Relaxed surfaces of Ru2AlTa (Fm-3m)

Miller indices refer to the conventional cell with roughly a = 6.1 Å. A slab's termination, or an adsorbate's site, needn't be the most stable one. Unless it was free, the lattice is the bulk crystal's, which may come from another functional.

A (110) slab (7 Al, 14 Ru and 7 Ta atoms), relaxed in r2SCAN:
28
Lattice="4.3463 0 0 0 6.1465 0 0 0 27.9388" pbc="T T F"
Al 0 0 7.344
Ru 2.173 1.504 7.55
Ta 0 3.073 7.505
Ru 2.173 4.643 7.55
Ta 2.173 0 9.595
Ru 0 1.547 9.623
Al 2.173 3.073 9.61
Ru 0 4.6 9.623
Al 0 0 11.804
Ru 2.173 1.538 11.803
Ta 0 3.073 11.792
Ru 2.173 4.608 11.803
Ta 2.173 0 13.969
Ru 0 1.537 13.969
Al 2.173 3.073 13.969
Ru 0 4.61 13.969
Al 0 0 16.135
Ru 2.173 1.538 16.136
Ta 0 3.073 16.147
Ru 2.173 4.608 16.136
Ta 2.173 0 18.344
Ru 0 1.547 18.316
Al 2.173 3.073 18.329
Ru 0 4.6 18.316
Ru 2.173 1.504 20.389
Ta 0 3.073 20.434
Ru 2.173 4.643 20.389
Al 0 0 20.595

A (331) slab (16 Al, 32 Ru and 16 Ta atoms), relaxed in r2SCAN:
64
Lattice="4.3463 0 0 0 18.9449 0 0 0 26.1809" pbc="T T F"
Al 0 18.891 7.594
Ru 0 7.869 7.93
Ru 2.173 17.452 7.955
Ta 0 15.918 8.247
Ta 2.173 6.448 8.323
Ru 0 4.923 8.65
Ru 2.173 14.419 8.618
Al 2.173 3.417 8.771
Al 0 12.92 8.753
Ru 0 2.022 9.248
Ru 2.173 11.477 9.261
Ta 2.173 0.558 9.46
Ta 0 9.959 9.524
Ru 2.173 8.467 9.919
Ru 0 17.916 9.955
Al 0 6.968 10.298
Al 2.173 16.454 10.282
Ru 0 14.95 10.624
Ru 2.173 5.48 10.657
Ta 2.173 13.436 10.936
Ta 0 3.963 10.991
Ru 0 11.951 11.33
Ru 2.173 2.516 11.356
Al 0 0.999 11.667
Al 2.173 10.485 11.656
Ru 0 8.985 12.01
Ru 2.173 18.459 12.009
Ta 2.173 7.486 12.391
Ta 0 16.964 12.398
Ru 0 5.997 12.749
Ru 2.173 15.451 12.72
Al 2.173 4.484 13.116
Al 0 13.962 13.065
Ru 2.173 12.449 13.432
Ru 0 2.995 13.461
Ta 2.173 1.482 13.783
Ta 0 10.961 13.79
Ru 2.173 9.461 14.171
Ru 0 18.932 14.172
Al 0 7.962 14.525
Al 2.173 17.447 14.514
Ru 0 15.93 14.825
Ru 2.173 6.495 14.851
Ta 0 5.01 15.245
Ta 2.173 14.484 15.19
Ru 0 12.966 15.524
Ru 2.173 3.496 15.557
Al 0 1.992 15.899
Al 2.173 11.478 15.883
Ru 2.173 0.53 16.226
Ru 0 9.979 16.262
Ta 2.173 8.487 16.657
Ta 0 17.888 16.721
Ru 0 6.969 16.92
Ru 2.173 16.424 16.933
Al 2.173 5.527 17.428
Al 0 15.029 17.41
Ru 2.173 13.523 17.531
Ru 0 4.027 17.563
Ta 2.173 2.529 17.934
Ta 0 11.998 17.858
Ru 0 0.994 18.226
Ru 2.173 10.577 18.251
Al 2.173 18.5 18.587

A (111) slab (4 Al, 8 Ru and 4 Ta atoms), relaxed in r2SCAN with the first 6 atoms held:
16
Lattice="4.3463 0 0 -2.1731 3.764 0 0 0 28.2076" pbc="T T F"
Ru 2.173 1.255 11.886
Ta 0 0 12.773
Ru 0 2.509 13.66
Al 2.173 1.255 14.547
Ru 0 0 15.435
Ta 0 2.509 16.322
Al 0 0 7.632
Ru 0 2.509 8.435
Ta 2.173 1.255 9.149
Ru 0 0 10.184
Al 0 2.509 10.996
Ru 2.173 1.255 17.211
Al 0 0 18.095
Ru 0 2.509 18.972
Ta 2.173 1.255 19.816
Ru 0 0 20.62

A (100) slab (10 Al, 20 Ru and 10 Ta atoms), relaxed in r2SCAN:
40
Lattice="6.1465 0 0 0 6.1465 0 0 0 30.2663" pbc="T T F"
Ru 4.61 1.537 7.691
Ru 4.61 4.61 7.691
Al 3.046 0 8.96
Ta 6.088 0 8.979
Al 0.028 3.073 8.96
Ta 3.132 3.073 8.979
Ru 1.537 1.537 10.491
Ru 4.61 1.537 10.529
Ru 1.537 4.61 10.491
Ru 4.61 4.61 10.529
Ta 3.069 0 12.048
Ta 0.005 3.073 12.048
Al 0.025 0 12.069
Al 3.048 3.073 12.069
Ru 1.537 1.537 13.598
Ru 4.61 1.537 13.592
Ru 1.537 4.61 13.598
Ru 4.61 4.61 13.592
Al 3.075 0 15.133
Ta 6.14 0 15.133
Ta 3.079 3.073 15.133
Al 6.145 3.073 15.133
Ru 1.537 1.537 16.668
Ru 4.61 1.537 16.674
Ru 1.537 4.61 16.668
Ru 4.61 4.61 16.674
Al 0.025 0 18.198
Ta 3.069 0 18.218
Ta 0.005 3.073 18.218
Al 3.048 3.073 18.198
Ru 4.61 1.537 19.737
Ru 4.61 4.61 19.737
Ru 1.537 1.537 19.776
Ru 1.537 4.61 19.776
Al 3.046 0 21.306
Ta 6.088 0 21.287
Al 0.028 3.073 21.306
Ta 3.132 3.073 21.287
Ru 4.61 1.537 22.576
Ru 4.61 4.61 22.576
